Relaxed structures from a DFT study of a free-standing (100) film of 6 cation layers cut from non-polar orthorhombic (Pbcn) HfO2; indexed on a 4.9 × 5.7 × 5.2 Å cell, with 1 H2O taken up on each face per 30 Å² cell

They can include metastable forms, forms that only their symmetry keeps from distorting, and reference structures, such as a clean host or a free molecule. Many lattices were held, and may come from another functional. Learned potentials proposed many of the starting structures, and made any amorphous part.

A film (4 H, 12 Hf and 26 O atoms), relaxed in r2SCAN+rVV10:
42
Lattice="5.2045 0 0 0 5.7082 0 0 0 30.9" pbc="T T F"
H 0.624 3.394 7.012
O 0.759 3.179 7.939
H 0.745 1.446 8.003
O 0.343 0.576 8.24
O 2.912 5.328 8.215
Hf 1.376 4.652 9.186
Hf 3.901 0.785 9.47
O 4.809 5.022 10.413
O 2.181 0.498 10.555
O 2.229 3.37 10.574
O 4.789 2.221 10.671
Hf 1.273 1.821 11.769
Hf 3.865 3.809 11.78
O 2.983 2.232 12.888
O 0.39 3.452 12.867
O 0.384 0.587 13.122
O 3.001 5.065 13.133
Hf 3.887 0.989 14.23
Hf 1.284 4.671 14.223
O 2.183 0.579 15.333
O 4.792 5.092 15.343
O 4.792 2.238 15.556
O 2.183 3.434 15.566
Hf 1.284 1.817 16.675
Hf 3.886 3.844 16.669
O 3.001 2.211 17.766
O 0.384 3.442 17.777
O 0.39 0.598 18.032
O 2.983 5.087 18.011
Hf 3.865 0.955 19.119
Hf 1.273 4.676 19.13
O 4.79 5.076 20.228
O 2.229 0.517 20.324
O 2.182 3.353 20.344
O 4.809 2.169 20.486
Hf 3.901 3.64 21.429
Hf 1.376 1.799 21.713
O 2.912 2.475 22.684
O 0.343 3.431 22.659
H 0.745 4.301 22.896
O 0.762 0.325 22.96
H 0.632 0.539 23.888

A film (4 H, 12 Hf and 26 O atoms), relaxed in r2SCAN+rVV10:
42
Lattice="5.2045 0 0 0 5.7082 0 0 0 30.5" pbc="T T F"
H 0.812 0.828 7.001
H 3.311 3.479 7.513
O 3.284 2.514 7.645
O 0.33 0.427 7.729
O 2.863 5.22 7.844
Hf 3.84 1.03 8.77
Hf 1.397 4.839 9.065
O 4.774 5.148 10.005
O 2.189 0.644 10.069
O 4.817 2.269 10.222
O 2.194 3.462 10.289
Hf 3.917 3.876 11.34
Hf 1.255 1.879 11.408
O 3.002 2.259 12.479
O 0.389 3.471 12.488
O 0.396 0.603 12.723
O 3.003 5.101 12.711
Hf 3.891 1.019 13.816
Hf 1.308 4.696 13.834
O 2.197 0.599 14.932
O 4.803 5.108 14.937
O 4.806 2.251 15.158
O 2.199 3.45 15.167
Hf 1.297 1.835 16.279
Hf 3.906 3.861 16.266
O 3.016 2.227 17.367
O 0.4 3.458 17.378
O 0.406 0.612 17.633
O 3 5.102 17.612
Hf 3.88 0.97 18.718
Hf 1.29 4.691 18.733
O 4.806 5.091 19.831
O 2.245 0.533 19.924
O 2.198 3.367 19.945
O 4.826 2.181 20.088
Hf 3.919 3.654 21.03
Hf 1.394 1.813 21.315
O 2.929 2.492 22.286
O 0.361 3.447 22.258
H 0.765 4.317 22.495
O 0.8 0.335 22.567
H 0.694 0.546 23.499

A film (4 H, 12 Hf and 26 O atoms), relaxed in r2SCAN+rVV10:
42
Lattice="5.2045 0 0 0 5.7082 0 0 0 30.1" pbc="T T F"
H 0.816 0.833 7.008
H 3.32 3.486 7.521
O 0.337 0.433 7.738
O 3.293 2.52 7.651
O 2.871 5.225 7.854
Hf 3.846 1.037 8.778
Hf 1.403 4.846 9.073
O 4.782 5.156 10.015
O 2.196 0.65 10.078
O 4.823 2.276 10.229
O 2.2 3.468 10.295
Hf 3.923 3.882 11.345
Hf 1.26 1.884 11.416
O 3.007 2.266 12.484
O 0.393 3.475 12.496
O 0.402 0.609 12.729
O 3.007 5.107 12.714
Hf 3.893 1.021 13.816
Hf 1.316 4.699 13.842
O 2.203 0.601 14.939
O 4.807 5.11 14.936
O 4.805 2.25 15.165
O 2.204 3.45 15.168
Hf 1.29 1.83 16.287
Hf 3.918 3.861 16.262
O 3.003 2.243 17.375
O 0.405 3.453 17.389
O 0.404 0.586 17.619
O 2.994 5.085 17.607
Hf 3.861 0.967 18.687
Hf 1.32 4.677 18.759
O 4.8 5.091 19.807
O 2.219 0.575 19.875
O 4.797 2.201 20.025
O 2.178 3.403 20.089
Hf 4.004 3.713 21.03
Hf 1.242 1.813 21.325
O 0.267 3.334 22.249
O 2.939 2.415 22.364
O 0.687 0.331 22.453
H 0.715 5.074 22.583
H 3.419 2.013 23.092
